Relaxed point defects in WTa2C3 (P63/mmc)

Each is one defect in a periodic cell, named by the atoms that it adds and removes. Nearby atoms may have rearranged, and its site needn't be the most stable one. Unless it was free, the lattice is the bulk crystal's, which may come from another functional.

One interstitial H atom (C24HTa16W8), relaxed in r2SCAN with the lattice free:
49
Lattice="3.0828 5.3396 0 3.0828 -5.3396 0 0 0 -15.8412" pbc="T T T"
C 1.544 -2.674 -15.822
C 0.002 -0.004 -15.823
C 3.085 -0.004 -15.823
C 1.544 2.665 -15.823
Ta 3.084 -3.563 -14.563
Ta 1.544 -0.895 -14.563
Ta 4.626 -0.894 -14.564
Ta 3.086 1.776 -14.563
C 3.085 -1.784 -13.181
C 1.544 0.886 -13.181
C 4.626 0.886 -13.181
C 3.085 3.556 -13.181
W 1.544 -2.674 -11.883
W 0.002 -0.004 -11.883
W 3.085 -0.004 -11.883
W 1.544 2.665 -11.883
C 3.085 -1.784 -10.585
C 1.544 0.886 -10.584
C 4.626 0.886 -10.585
C 3.085 3.556 -10.585
Ta 3.084 -3.563 -9.203
Ta 1.544 -0.895 -9.203
Ta 4.626 -0.894 -9.202
Ta 3.086 1.776 -9.203
C 1.544 -2.674 -7.944
C 0.002 -0.004 -7.943
C 3.085 -0.004 -7.943
C 1.544 2.665 -7.943
Ta 3.082 -1.786 -6.684
Ta 1.544 0.886 -6.689
Ta 4.626 0.89 -6.684
Ta 3.088 3.554 -6.684
C 3.07 -3.555 -5.283
C 1.544 -0.912 -5.283
C 4.626 -0.894 -5.288
C 3.1 1.785 -5.283
W 1.544 -2.674 -3.962
W 4.626 -2.635 -3.962
W 3.119 -0.024 -3.962
W 6.134 -0.024 -3.962
H 1.544 0.886 -3.962
C 3.07 -3.555 -2.642
C 1.544 -0.912 -2.642
C 4.626 -0.894 -2.637
C 3.1 1.785 -2.642
Ta 3.082 -1.786 -1.24
Ta 1.544 0.886 -1.236
Ta 4.626 0.89 -1.24
Ta 3.088 3.554 -1.24
